Relaxed surfaces of MgCu5 (F-43m)

Miller indices refer to the conventional cell with roughly a = 6.8 Å. A slab's termination, or an adsorbate's site, needn't be the most stable one. Unless it was free, the lattice is the bulk crystal's, which may come from another functional.

A (111) slab (20 Cu and 4 Mg atoms), relaxed in r2SCAN with the first 8 atoms held:
24
Lattice="4.7961 0 0 -2.398 4.1535 0 0 0 28.5168" pbc="T T F"
Cu 2.398 1.385 11.562
Mg 0 2.769 12.055
Cu 1.196 0.69 13.525
Cu 3.6 0.69 13.525
Cu 2.398 2.773 13.525
Cu 0 2.769 14.992
Cu 0 0 15.478
Mg 2.398 1.385 15.971
Cu 2.398 1.385 7.571
Cu 0 2.769 7.578
Mg 0 0 8.07
Cu -1.191 2.081 9.609
Cu 1.191 2.081 9.609
Cu 0 4.144 9.609
Cu 0 0 11.04
Cu 0 1.388 17.449
Cu -1.196 3.46 17.449
Cu 1.196 3.46 17.449
Cu 2.398 1.385 18.892
Cu 0 2.769 19.401
Mg 0 0 19.895
Cu 2.398 0.019 21.303
Cu 1.215 2.067 21.303
Cu 3.581 2.067 21.303

A (111) slab (40 Cu and 8 Mg atoms), relaxed in r2SCAN with the first 22 atoms held:
48
Lattice="4.7961 0 0 0 8.3071 0 0 0 29.984" pbc="T T F"
Cu 2.398 1.385 11.562
Cu 0 5.538 11.562
Mg 0 2.769 12.055
Mg 2.398 6.923 12.055
Cu 1.196 0.69 13.525
Cu 3.6 0.69 13.525
Cu 2.398 2.773 13.525
Cu 1.202 4.844 13.525
Cu 3.594 4.844 13.525
Cu 0 6.926 13.525
Cu 0 2.769 14.992
Cu 2.398 6.923 14.992
Cu 0 0 15.478
Cu 2.398 4.154 15.478
Mg 2.398 1.385 15.971
Mg 0 5.538 15.971
Cu 0 1.388 17.441
Cu 1.196 3.459 17.441
Cu 3.6 3.459 17.441
Cu 2.398 5.542 17.441
Cu 1.202 7.613 17.441
Cu 3.594 7.613 17.441
Cu 2.398 1.378 7.594
Cu 0 2.563 7.604
Cu 2.398 7.11 7.628
Mg 2.398 4.136 8.184
Mg 0 8.276 8.194
Cu 1.194 2.09 9.643
Cu 3.603 2.09 9.643
Cu 0 4.147 9.559
Cu 1.205 6.201 9.568
Cu 3.591 6.201 9.568
Cu 2.398 8.281 9.676
Cu 2.398 4.146 11.085
Cu 0 8.305 11.08
Cu 2.398 1.404 18.901
Cu 0 5.514 18.887
Cu 0 2.776 19.4
Cu 2.398 6.919 19.412
Mg 0 8.302 19.747
Mg 2.398 4.147 19.924
Cu 1.199 2.016 21.333
Cu 3.597 2.016 21.333
Cu 0 4.164 21.305
Cu 1.171 6.242 21.348
Cu 3.625 6.242 21.348
Cu 2.398 8.293 21.451
Cu 0 8.293 22.234

A (110) slab (25 Cu and 5 Mg atoms), relaxed in r2SCAN with the first 12 atoms held:
30
Lattice="4.7961 0 0 0 6.7827 0 0 0 25.1144" pbc="T T F"
Mg 0 0 10.76
Cu 2.398 1.696 10.76
Cu 1.196 4.237 10.76
Cu 3.6 4.237 10.76
Cu 0 2.546 11.956
Cu 2.398 5.937 11.962
Cu 1.202 0.846 13.158
Cu 3.594 0.846 13.158
Mg 2.398 3.391 13.158
Cu 0 5.087 13.158
Cu 0 2.546 14.36
Cu 2.398 5.937 14.354
Cu 0 2.922 7.288
Cu 2.398 5.641 7.258
Cu 1.184 0.816 8.208
Cu 3.612 0.816 8.208
Mg 2.398 3.319 8.477
Cu 0 5.177 8.472
Cu 2.398 5.994 9.549
Cu 0 2.465 9.565
Mg 0 0.058 15.473
Cu 2.398 1.706 15.53
Cu 1.199 4.227 15.528
Cu 3.598 4.227 15.528
Cu 2.398 5.843 16.844
Cu 0 2.616 16.865
Cu 0 5.236 17.527
Cu 1.191 0.804 17.844
Cu 3.605 0.804 17.844
Mg 2.398 3.337 17.843

A (100) slab (50 Cu and 10 Mg atoms), relaxed in r2SCAN:
60
Lattice="6.7827 0 0 0 6.7827 0 0 0 31.2768" pbc="T T F"
Cu 5.087 1.696 7.663
Cu 2.641 0.991 8.025
Cu 0.751 2.4 8.025
Cu 5.79 4.141 8.028
Cu 4.384 6.033 8.028
Mg 3.323 3.457 8.831
Mg 0.069 6.717 8.831
Cu 0.838 4.23 9.635
Cu 2.553 5.944 9.635
Cu 4.225 0.836 9.783
Cu 5.949 2.556 9.783
Cu 1.696 1.696 10.531
Cu 5.087 5.087 10.52
Cu 5.94 0.845 11.438
Cu 4.234 2.546 11.438
Cu 2.542 4.238 11.355
Cu 0.85 5.936 11.355
Mg 0.002 3.394 12.258
Mg 3.389 6.78 12.258
Cu 0.867 0.825 13.092
Cu 2.524 2.566 13.092
Cu 4.216 4.258 13.086
Cu 5.958 5.916 13.086
Cu 5.087 1.696 13.934
Cu 1.696 5.087 13.908
Cu 2.555 0.854 14.796
Cu 0.837 2.537 14.796
Cu 5.926 4.23 14.79
Cu 4.248 5.944 14.79
Mg 0.007 0 15.638
Mg 3.385 3.391 15.638
Cu 4.248 0.839 16.487
Cu 5.926 2.552 16.487
Cu 0.837 4.246 16.48
Cu 2.555 5.928 16.48
Cu 5.087 5.087 17.342
Cu 1.696 1.696 17.369
Cu 5.958 0.867 18.191
Cu 4.216 2.524 18.191
Cu 2.524 4.216 18.185
Cu 0.867 5.958 18.185
Mg 3.389 0.003 19.019
Mg 0.002 3.388 19.019
Cu 4.234 4.236 19.839
Cu 5.94 5.938 19.839
Cu 0.85 0.847 19.922
Cu 2.542 2.544 19.922
Cu 1.696 5.087 20.746
Cu 5.087 1.696 20.756
Cu 5.949 4.227 21.493
Cu 4.225 5.947 21.493
Cu 2.553 0.839 21.641
Cu 0.838 2.553 21.641
Mg 0.069 0.066 22.446
Mg 3.323 3.325 22.446
Cu 4.384 0.75 23.249
Cu 5.79 2.641 23.249
Cu 0.751 4.382 23.252
Cu 2.641 5.792 23.252
Cu 5.087 5.087 23.614

A (311) slab (25 Cu and 5 Mg atoms), relaxed in r2SCAN with the first 11 atoms held:
30
Lattice="4.7961 0 0 -2.398 7.9534 0 0 0 23.7777" pbc="T T F"
Cu 2.398 5.065 10.483
Mg 2.398 0.723 11.25
Cu 1.196 3.253 11.508
Cu 3.6 3.253 11.508
Cu 2.398 7.228 11.502
Cu 0 5.784 11.761
Cu 0 1.45 12.528
Mg 2.398 5.061 13.295
Cu 0 3.613 13.547
Cu -1.196 7.591 13.553
Cu 1.196 7.591 13.553
Mg 0 0.071 7.276
Cu 1.176 2.725 7.435
Cu 3.62 2.725 7.435
Cu 0 6.229 7.447
Cu 2.398 5.041 7.96
Cu 2.398 0.738 8.251
Mg 0 4.322 9.303
Cu -1.197 6.907 9.428
Cu 1.197 6.907 9.428
Cu 2.398 2.845 9.459
Cu 0 1.448 9.772
Cu 2.398 2.146 13.74
Cu 0 5.789 14.573
Mg 0 1.426 15.341
Cu 2.398 6.439 15.473
Cu -1.222 4.051 15.606
Cu 1.222 4.051 15.606
Cu 0 7.882 15.656
Cu 2.398 2.143 16.327

A (331) slab (35 Cu and 7 Mg atoms), relaxed in r2SCAN with the first 16 atoms held:
42
Lattice="4.7961 0 0 2.398 10.4528 0 0 0 25.0205" pbc="T T F"
Cu 2.398 0.001 10.852
Cu 3.6 5.224 10.856
Cu 5.992 5.224 10.856
Cu 2.398 2.751 11.439
Cu 2.398 7.155 11.636
Mg 4.796 1.1 11.828
Cu 4.796 3.852 12.408
Cu 3.594 9.075 12.412
Cu 5.998 9.075 12.412
Cu 4.796 6.602 12.995
Cu 2.398 0.553 13.192
Mg 2.398 4.951 13.384
Cu 1.202 2.474 13.968
Cu 3.594 2.474 13.968
Cu 2.398 7.704 13.964
Cu 0 0 14.551
Mg 2.397 10.281 7.414
Cu 4.794 2.948 7.785
Cu 3.616 7.865 7.787
Cu 5.979 7.867 7.787
Cu 4.796 9.806 8.521
Cu 4.797 5.563 8.604
Mg 2.397 3.88 8.736
Cu 1.204 1.363 9.233
Cu 3.59 1.365 9.233
Cu 2.399 6.495 9.224
Cu 2.4 9.327 9.996
Cu 4.797 3.277 10.093
Mg 4.796 7.702 10.317
Cu 4.796 4.429 14.755
Mg 4.796 8.837 14.831
Cu 2.399 1.1 15.524
Cu 3.591 6.325 15.629
Cu 6.002 6.323 15.63
Cu 2.399 3.903 15.97
Mg 4.796 2.185 16.42
Cu 2.398 8.316 16.35
Cu 4.794 4.778 17.082
Cu 3.605 10.221 17.109
Cu 5.986 10.22 17.11
Cu 4.796 7.929 17.157
Cu 2.398 1.99 17.661

A (211) slab (40 Cu and 8 Mg atoms), relaxed in r2SCAN with the first 18 atoms held:
48
Lattice="4.7961 0 0 0 11.748 0 0 0 24.7093" pbc="T T F"
Cu 1.196 10.278 10.627
Cu 3.6 10.278 10.627
Cu 0 0.979 11.317
Cu 2.398 2.446 11.314
Mg 0 3.916 11.317
Cu 0 8.325 11.317
Cu 1.202 6.362 12.011
Cu 3.594 6.362 12.011
Mg 2.398 0 12.702
Cu 2.398 4.409 12.702
Cu 2.398 8.811 12.702
Cu 0 10.278 12.698
Cu 1.196 2.446 13.396
Cu 3.6 2.446 13.396
Cu 0 0.493 14.086
Cu 0 4.895 14.086
Cu 2.398 6.362 14.083
Mg 0 7.832 14.086
Cu 0 2.249 7.197
Mg 2.398 3.956 7.299
Cu 2.398 8.398 7.338
Cu 2.398 1.122 7.584
Cu 1.214 6.426 7.87
Cu 3.582 6.426 7.87
Cu 0 4.423 8.44
Cu 2.398 10.386 8.479
Mg 0 11.644 8.525
Cu 0 8.705 8.672
Cu 1.186 2.486 9.269
Cu 3.61 2.486 9.269
Cu 0 6.326 9.926
Cu 2.398 0.501 9.981
Cu 2.398 4.902 9.979
Mg 2.398 7.844 9.958
Cu 1.212 10.256 14.778
Cu 3.584 10.256 14.778
Cu 0 2.445 15.449
Cu 2.398 0.945 15.467
Mg 2.398 3.92 15.497
Cu 2.398 8.322 15.624
Cu 1.165 6.345 16.16
Cu 3.632 6.345 16.16
Cu 0 8.801 16.478
Mg 0 11.685 16.758
Cu 0 4.337 16.852
Cu 2.398 10.43 16.858
Cu 1.23 2.23 17.426
Cu 3.566 2.23 17.426

A (210) slab (35 Cu and 7 Mg atoms), relaxed in r2SCAN with the first 16 atoms held:
42
Lattice="6.7827 0 0 -3.3914 7.5833 0 0 0 24.9326" pbc="T T F"
Mg 3.391 3.033 10.571
Cu -0.846 1.899 10.95
Cu 4.237 5.688 10.954
Cu 1.696 0.758 11.33
Cu 0.846 3.411 11.706
Cu 2.546 7.201 11.71
Mg 0 6.067 12.088
Cu 4.237 1.138 12.47
Cu 2.546 4.932 12.466
Cu -1.696 3.792 12.846
Cu 2.546 2.651 13.227
Cu -2.546 6.445 13.223
Mg 0 1.517 13.605
Cu 2.546 0.382 13.983
Cu 0.846 4.172 13.987
Cu 1.696 6.825 14.363
Cu 2.441 5.651 7.409
Mg 0.037 4.544 7.701
Cu 2.588 3.369 7.945
Cu 0.942 7.336 7.936
Cu 4.969 2.297 8.606
Cu 4.285 4.848 8.635
Cu 2.557 1.167 8.72
Mg 0.048 0.016 9.035
Cu 0.796 2.603 9.343
Cu -0.844 6.455 9.393
Cu 1.724 5.326 9.898
Cu 4.232 0.367 10.205
Cu -0.824 4.18 10.204
Cu -0.816 5.681 14.723
Cu 4.257 1.907 14.773
Mg 3.356 4.571 15.021
Cu -2.572 7.273 15.467
Cu -0.839 3.435 15.641
Cu 1.632 2.248 15.756
Cu 0.914 4.937 16.304
Cu 5.909 1.169 16.376
Mg 0.096 7.564 16.575
Cu 3.93 2.865 16.924
Cu -1.758 5.416 16.968
Cu 2.673 6.369 17.01
Cu 1.084 0.419 17.636
